Relaxed structures: P-6m2 LiPd(10-10) on I4/mmm In(101)

4 cells of LiPd(10-10) on 5 of In(101), with [1-210] along [1-3-1]; the film is strained by +3.9% and +0.6% in the plane and −2.1% along its normal. The learned potential PET-MAD placed the film on the substrate, for up to three pairs of terminations. DFT then relaxed up to 6 Å on each side of the interface, with the rest of the substrate held and the rest of the film rigid, and the same atoms of each slab alone.

The interface (25 In, 20 Li and 20 Pd atoms), relaxed in r2SCAN+rVV10:
65
Lattice="4.9605 2.8819 0 -6.614 5.7638 0 0 0 35.84" pbc="T T F"
In 1.653 1.05 6.547
In -3.307 3.932 6.547
In 0 3.932 6.547
In 3.307 3.932 6.547
In -1.653 6.814 6.547
In 0 0.064 9.255
In -1.653 2.946 9.255
In 1.654 2.946 9.255
In -3.307 5.828 9.255
In 0 5.828 9.255
In 0 1.969 11.886
In 3.307 1.969 11.886
In -4.96 4.851 11.886
In -1.653 4.851 11.886
In 1.653 4.851 11.886
In -0.058 3.76 14.588
In -4.956 6.604 14.584
In -1.725 6.71 14.598
In -3.27 3.747 14.654
In 3.285 3.856 14.663
In 1.501 2.726 17.064
In -0.154 5.582 17.064
In -1.809 8.463 17.25
In -3.479 5.604 17.254
In -1.813 2.712 17.607
Pd 0.388 1.665 19.256
Pd 2.969 3.137 19.271
Pd -4.012 3.776 19.264
Pd -1.62 5.167 19.264
Li 0.677 4.162 19.786
Li -1.351 7.709 19.944
Li -3.908 6.377 19.951
Li -1.807 2.717 20.254
Pd 1.702 2.374 21.616
Pd -0.347 5.954 21.616
Pd -0.75 0.903 21.663
Pd -2.847 4.547 21.663
Li -0.523 3.468 22.338
Li 1.883 4.864 22.341
Li -5.106 5.605 22.314
Li -2.627 7.05 22.306
Pd 0.482 1.648 23.97
Pd 2.95 3.083 23.968
Pd -4.079 3.805 23.97
Pd -1.587 5.254 23.968
Li -1.799 2.726 24.686
Li 0.681 4.167 24.686
Li -3.866 6.329 24.686
Li -1.386 7.77 24.686
Pd -0.762 0.924 26.305
Pd 1.718 2.365 26.305
Pd -2.829 4.526 26.305
Pd -0.349 5.967 26.305
Li -0.554 3.446 27.047
Li 1.926 4.887 27.047
Li -5.101 5.608 27.047
Li -2.621 7.049 27.047
Pd 0.478 1.642 28.612
Pd 2.958 3.083 28.612
Pd -4.069 3.803 28.612
Pd -1.589 5.244 28.612
Li -1.798 2.724 29.482
Li 0.683 4.165 29.482
Li -3.864 6.326 29.482
Li -1.384 7.767 29.482

The strained slab of P-6m2 LiPd(10-10) alone (20 Li and 20 Pd atoms), relaxed in r2SCAN+rVV10:
40
Lattice="4.9605 2.8819 0 -6.614 5.7638 0 0 0 23.04" pbc="T T F"
Pd 0.503 1.654 6.518
Pd 2.982 3.094 6.517
Pd -4.045 3.815 6.518
Pd -1.564 5.255 6.518
Li -1.772 2.733 6.645
Li 0.71 4.176 6.646
Li -3.838 6.336 6.649
Li -1.359 7.778 6.64
Pd -0.743 0.94 8.76
Pd 1.739 2.382 8.761
Pd -2.809 4.543 8.761
Pd -0.328 5.984 8.761
Li -0.536 3.462 9.195
Li 1.944 4.904 9.204
Li -5.084 5.624 9.197
Li -2.602 7.065 9.201
Pd 0.498 1.66 11.025
Pd 2.979 3.102 11.025
Pd -4.048 3.822 11.025
Pd -1.568 5.263 11.025
Li -1.776 2.74 11.699
Li 0.704 4.181 11.699
Li -3.843 6.342 11.699
Li -1.363 7.783 11.699
Pd -0.739 0.937 13.317
Pd 1.742 2.378 13.317
Pd -2.805 4.539 13.317
Pd -0.325 5.98 13.317
Li -0.531 3.46 14.059
Li 1.95 4.901 14.059
Li -5.078 5.621 14.059
Li -2.598 7.062 14.059
Pd 0.502 1.655 15.625
Pd 2.982 3.096 15.625
Pd -4.045 3.817 15.625
Pd -1.565 5.258 15.625
Li -1.774 2.737 16.494
Li 0.706 4.178 16.494
Li -3.841 6.339 16.494
Li -1.361 7.78 16.494
